Relaxed structures: amorphous Co42Fe34B24

A learned potential made each cell by melting and quenching, and DFT then relaxed it at 0 K.

A cell of the glass, with its volume free (24 B, 42 Co and 34 Fe atoms), relaxed in r2SCAN:
100
Lattice="9.9753 0 0 0 9.9753 0 0 0 9.9753" pbc="T T T"
B 5.503 4.773 0.02
Co 3.216 1.04 0.195
Fe 6.204 0.799 0.322
B 1.501 7.614 0.449
Fe 6.867 3.349 0.52
Co 1.172 5.508 0.451
Fe 9.377 7.42 0.69
Fe 1.459 2.926 0.754
B 9.493 1.597 0.939
Fe 9.151 3.708 1.023
Co 0.761 9.828 1.047
Fe 8.331 9.794 1.115
B 3.427 2.909 1.247
Fe 6.871 5.919 1.211
Co 3.007 8.748 1.245
Co 3.86 6.447 1.295
B 4.592 0.026 1.419
Co 5.509 8.212 1.496
B 2.7 4.555 1.697
Fe 4.837 4.32 1.846
Co 7.781 1.848 2.244
Fe 5.006 1.922 2.172
Co 9.071 5.733 2.201
B 6.45 0.04 2.392
Co 2.57 0.971 2.37
Co 1.405 7.142 2.397
B 9.638 8.607 2.393
Co 7.635 7.908 2.469
Fe 0.96 4.536 2.809
B 3.508 7.641 2.821
Fe 0.358 1.845 2.87
Co 7.082 4.062 2.984
B 9.072 3.534 3.168
Co 2.833 3.148 3.264
Co 5.549 6.42 3.284
Co 3.198 5.618 3.414
Co 4.258 9.513 3.388
B 7.535 6.111 3.479
Fe 1.335 9.291 3.516
Fe 8.454 9.859 3.743
B 3.843 1.453 3.975
Fe 6.255 1.424 4.121
Co 9.521 7.562 4.069
Fe 4.918 3.989 4.155
Fe 6.211 8.82 4.277
B 1.997 1.681 4.373
Co 8.912 5.036 4.521
Co 1.168 6.031 4.629
Co 2.924 7.665 4.68
Co 8.387 2.437 4.767
Fe 0.593 3.468 5.068
Fe 0.209 0.754 5.237
Co 2.834 0.11 5.343
Co 6.702 5.063 5.278
Fe 7.591 7.337 5.276
B 4.508 8.657 5.415
Co 2.816 4.552 5.553
Co 4.878 6.618 5.617
B 9.108 8.852 5.649
Fe 3.875 2.44 5.716
Co 5.169 0.485 5.989
Co 6.328 2.835 6.03
Co 1.032 8.346 6.021
Fe 7.612 0.306 6.129
B 4.841 4.396 6.199
Fe 9.513 6.096 6.55
Fe 1.645 2.051 6.555
Co 1.927 6.319 6.783
Co 8.214 4.222 6.899
B 1.796 0.005 7.04
Fe 3.397 8.354 7.115
Co 5.901 8.498 7.169
Fe 9.224 2.168 7.261
Fe 6.822 6.327 7.415
B 5.049 2.164 7.512
Co 4.039 5.705 7.51
Co 8.471 7.969 7.473
Co 9.842 9.851 7.488
Co 3.549 0.837 7.809
Fe 3.128 3.424 7.824
B 5.661 0.529 8.011
Fe 5.851 4.258 8.061
Fe 7.006 2.2 8.249
Fe 0.543 4.117 8.319
B 2.098 5.432 8.498
Co 7.584 0.002 8.563
Co 0.521 7.115 8.558
Co 1.338 1.544 8.776
B 8.403 3.616 8.901
Fe 1.842 9.196 8.971
Co 8.475 5.635 9.216
Co 2.952 7.121 9.166
B 9.278 8.907 9.239
Co 5.345 6.596 9.291
Fe 4.613 9.026 9.306
B 9.478 0.685 9.394
B 9.598 2.446 9.402
Co 4.772 2.675 9.566
Fe 7.165 7.96 9.641
Fe 3.438 4.674 9.772

A cell of the glass, with its volume free (24 B, 42 Co and 34 Fe atoms), relaxed in r2SCAN:
100
Lattice="9.9534 0 0 0 9.9534 0 0 0 9.9534" pbc="T T T"
Fe 2.585 0.073 0.315
B 6.53 3.749 0.436
Fe 4.64 2.839 0.505
B 1.404 4.399 0.539
Fe 3.227 5.307 0.642
Co 6.453 0.592 0.742
Co 2.624 7.685 0.711
Fe 4.911 8.664 0.681
Co 0.299 8.991 0.675
B 4.84 6.591 0.755
Co 9.542 5.387 1.002
B 8.295 3.679 1.139
B 7.894 6.589 1.114
B 0.527 7.127 1.106
B 4.553 0.699 1.287
Fe 7.804 8.711 1.358
Co 8.787 0.995 1.598
Co 0.216 3.119 1.635
B 3.146 1.627 1.674
Co 1.215 1.031 1.926
Co 6.813 2.535 1.945
Fe 5.141 4.736 1.962
Co 2.661 3.519 2.067
Co 7.488 5.015 2.357
Fe 1.52 5.637 2.379
Fe 6.304 7.105 2.51
Fe 3.883 7.186 2.624
Co 3.293 9.67 2.603
B 9.796 9.383 2.695
Co 1.384 8.004 2.769
Fe 4.789 1.978 2.948
Co 5.752 9.441 2.949
B 9.485 4.853 2.984
Fe 9.04 7.048 2.985
Co 8.448 3.085 3.547
B 6.355 3.399 3.667
B 1.476 9.895 3.661
Fe 7.958 9.141 3.831
Co 9.714 1.128 3.876
Fe 2.463 2.051 3.862
Fe 3.421 4.857 3.901
B 2.562 6.71 4.098
Fe 0.785 3.727 4.24
Co 5.744 5.168 4.227
Fe 6.955 1.379 4.492
Co 0.743 6.186 4.622
Co 2.571 8.524 4.749
Fe 4.197 0.354 4.761
Fe 8.45 5.037 4.901
Co 4.602 7.189 4.925
Co 7.047 7.192 4.865
Co 0.096 8.794 4.921
Co 4.571 2.951 5.053
B 8.998 7.112 5.408
B 8.706 0.345 5.495
Co 1.667 0.695 5.545
Co 6.149 9.261 5.664
Co 9.307 2.433 5.785
Fe 6.698 3.402 5.844
Fe 2.531 4.04 5.895
B 6.538 5.525 5.979
B 3.135 1.916 6.061
B 1.638 8.826 6.5
Fe 2.62 6.612 6.559
Co 0.469 4.907 6.742
Co 4.659 4.934 6.746
Fe 5.266 1.281 6.753
Fe 3.852 8.875 6.79
Fe 8.088 8.59 6.887
Fe 7.642 1.239 7.085
Co 8.054 6.235 7.097
Fe 5.683 7.133 7.066
Co 0.26 7.392 7.078
Co 0.036 0.169 7.162
Co 1.25 2.604 7.245
Fe 8.411 3.812 7.456
B 6.5 5.047 7.687
Fe 2.588 0.733 7.809
Co 3.847 2.862 7.751
B 9.38 2.021 7.946
Fe 5.945 9.187 8.241
Co 6.155 3.078 8.317
Co 2.608 4.646 8.353
B 9.438 5.611 8.364
Co 1.856 8.524 8.484
B 9.806 8.797 8.598
Co 3.9 6.95 8.676
B 6.522 1.142 8.781
B 3.793 8.997 8.885
Co 0.164 3.78 9.081
Co 8.2 9.807 9.137
Co 4.542 0.948 9.157
Fe 1.257 6.271 9.217
Co 5.19 5.026 9.299
Co 0.414 1.141 9.436
Fe 7.73 5.015 9.443
Co 8.921 7.244 9.394
Fe 6.529 7.151 9.479
Fe 8.116 2.311 9.605
Fe 2.297 2.532 9.76

A cell of the glass, with its volume free (24 B, 42 Co and 34 Fe atoms), relaxed in r2SCAN:
100
Lattice="9.9694 0 0 0 9.9694 0 0 0 9.9694" pbc="T T T"
Fe 5.341 0.555 0.15
B 5.783 2.637 0.053
Fe 7.277 5.907 0.069
Co 0.711 0.017 0.232
B 3.498 4.52 0.291
Co 1.551 5.203 0.268
B 7.136 3.763 0.364
Fe 6.915 8.527 0.506
Co 9.264 2.011 0.568
B 9.072 8.72 0.564
Co 4.452 8.24 1.123
B 9.474 5.585 1.258
Fe 5.311 4.214 1.377
Co 7 2.091 1.575
Co 3.131 0.423 1.783
Co 2.745 3.269 1.812
Co 0.396 3.879 1.836
Co 6.096 6.636 1.947
Co 8.573 7.26 1.895
Fe 8.43 0.074 2.041
Fe 3.45 5.804 2.001
Fe 1.015 1.427 2.117
Fe 7.77 4.667 2.302
Fe 0.503 8.754 2.258
Fe 4.791 2.017 2.415
Co 1.027 6.356 2.36
Co 5.715 9.798 2.411
Co 2.714 8.113 2.617
B 7.075 8.318 2.754
Fe 8.876 2.549 2.909
B 1.874 4.615 3.166
B 2.927 1.714 3.473
B 9.49 6.814 3.658
Fe 4.741 7.511 3.673
Co 7.256 1.021 3.807
Co 6.437 3.214 3.828
Fe 5.382 5.263 3.835
Fe 1.627 0.037 4.05
Co 9.919 4.876 3.998
Co 1.212 2.822 4.071
Fe 7.442 6.557 4.069
Co 3.959 9.849 4.072
Fe 3.655 3.658 4.17
Co 8.695 8.697 4.16
Co 2.794 6.089 4.265
Co 1.063 7.714 4.537
Fe 6.308 8.947 4.606
Fe 9.597 1.025 4.741
B 3.008 8.138 4.745
Fe 5.109 1.525 5.045
Fe 8.455 3.205 5.125
B 5.827 6.816 5.4
B 5.333 3.748 5.514
Fe 2.608 1.747 5.661
Co 9.341 6.39 5.788
Co 2.062 4.392 5.917
B 9.952 4.452 5.939
Co 6.886 5.061 5.897
Co 7.706 0.416 6.017
Co 4.288 5.444 6.077
Co 4.494 8.116 6.202
Co 2.4 9.353 6.212
Co 9.782 8.906 6.262
B 0.854 0.632 6.456
Fe 7.444 7.892 6.466
B 5.881 9.588 6.456
Co 6.514 2.534 6.671
Co 0.478 2.63 6.737
Fe 2.049 6.871 6.654
Co 4.126 3.022 7.001
B 8.436 2.041 7.053
Fe 4.368 0.516 7.41
Co 8.4 4.061 7.357
B 0.006 7.232 7.549
B 2.225 3.218 7.604
Fe 5.841 6.358 7.578
Fe 0.678 5.098 7.905
B 3.857 6.824 7.851
B 3.156 8.496 7.851
Co 8.29 6.206 7.987
Co 9.531 0.783 8.112
Fe 2.081 1.115 8.067
Fe 6.828 0.103 8.22
Co 3.179 4.889 8.31
Co 1.19 8.702 8.256
B 5.52 1.988 8.395
B 9.454 2.759 8.494
Fe 5.794 4.186 8.498
B 6.953 7.656 8.636
Co 8.709 8.589 8.556
Co 5.047 8.432 8.677
Co 7.529 2.256 8.978
Fe 3.734 2.477 9.529
Fe 1.314 2.904 9.541
Co 3.093 9.699 9.604
Co 9.037 4.325 9.741
Fe 2.592 7.232 9.67
B 8.319 0.283 9.832
Fe 4.84 6.239 9.836
Fe 0.034 6.985 9.77

A cell of the glass, with its volume free (24 B, 42 Co and 34 Fe atoms), relaxed in r2SCAN:
100
Lattice="9.9532 0 0 0 9.9532 0 0 0 9.9532" pbc="T T T"
Co 3.278 1.809 0.2
Co 5.234 3.713 0.318
Co 6.736 1.346 0.364
B 9.511 9.094 0.37
Fe 2.479 4.184 0.515
B 0.848 2.44 0.86
Co 1.163 0.438 0.989
B 8.91 4.963 1.041
Fe 1.17 6.242 1.144
Co 8.399 2.813 1.195
Co 4.522 5.819 1.337
Fe 6.565 7.177 1.295
B 1.965 8.482 1.254
B 8.287 8.176 1.409
Co 3.54 9.679 1.431
Co 8.592 0.271 1.646
B 4.712 7.987 1.625
Fe 6.835 4.958 1.676
Co 6.166 9.472 1.716
Co 4.875 1.591 1.913
Co 0.181 8.308 2.126
B 6.183 3.094 2.234
Co 2.431 2.57 2.277
B 4.345 3.572 2.335
Co 0.443 4.169 2.297
Fe 8.827 6.33 2.467
Co 2.83 5.095 2.733
Fe 3.034 7.505 2.675
Fe 0.059 1.845 2.89
Fe 7.177 1.292 3.008
Fe 7.996 3.664 3.409
Co 7.393 8.384 3.351
Co 1.823 9.505 3.396
Co 5.24 6.99 3.5
Fe 4.696 9.414 3.638
Co 5.506 4.686 3.697
Fe 1.156 6.686 3.841
B 9.538 5.045 3.883
Fe 9.098 9.769 3.959
Fe 3.18 1.391 4.092
B 9.223 7.653 4.118
Fe 5.569 2.341 4.242
B 1.564 2.848 4.175
B 1.469 4.66 4.234
Fe 7.409 6.166 4.333
Fe 3.411 3.758 4.501
B 2.585 8.116 4.785
Co 3.278 6.127 4.954
Co 8.232 1.825 5.081
Co 9.906 3.59 5.119
B 6.278 7.879 5.117
Fe 0.73 1.136 5.153
Fe 6.672 0.001 5.285
B 4.739 0.718 5.354
Co 0.637 8.55 5.385
Co 9.478 6.103 5.519
B 5.402 3.904 5.653
Fe 7.549 4.177 5.829
Co 4.381 8.208 5.761
Co 8.199 8.188 5.838
B 9.072 0.145 6.027
Fe 5.546 6.028 5.955
Fe 2.739 0.08 6.056
Co 4.212 2.391 6.369
Co 1.937 2.628 6.389
B 3.892 4.498 6.422
Fe 1.697 5.112 6.379
Fe 6.49 2.167 6.655
Fe 2.236 7.809 7.069
Fe 9.457 2.283 7.179
Co 7.585 6.15 7.194
Fe 4.851 0.179 7.303
Co 6.201 8.233 7.326
Co 9.391 4.749 7.515
Co 9.915 7.294 7.501
Co 0.603 9.94 7.482
Fe 7.725 0.277 7.614
Co 3.767 6.141 7.597
Fe 5.645 4.302 7.814
B 3.188 1.593 7.87
B 1.176 3.758 7.94
B 8.018 7.917 7.989
B 4.227 8.165 7.974
Co 3.246 3.734 8.235
Co 7.606 2.771 8.643
B 9.255 8.905 8.632
Co 5.16 1.91 8.732
Co 1.52 5.76 8.724
Co 1.405 1.987 8.833
Fe 2.802 9.716 8.811
Fe 5.752 6.619 9.038
Co 9.184 1.094 9.427
Co 7.548 4.918 9.36
B 4.066 5.226 9.368
Fe 1.095 8.19 9.405
Fe 9.938 3.915 9.641
Fe 5.166 9.283 9.579
Co 7.489 8.937 9.665
Co 8.976 6.768 9.804
Fe 3.361 7.36 9.838
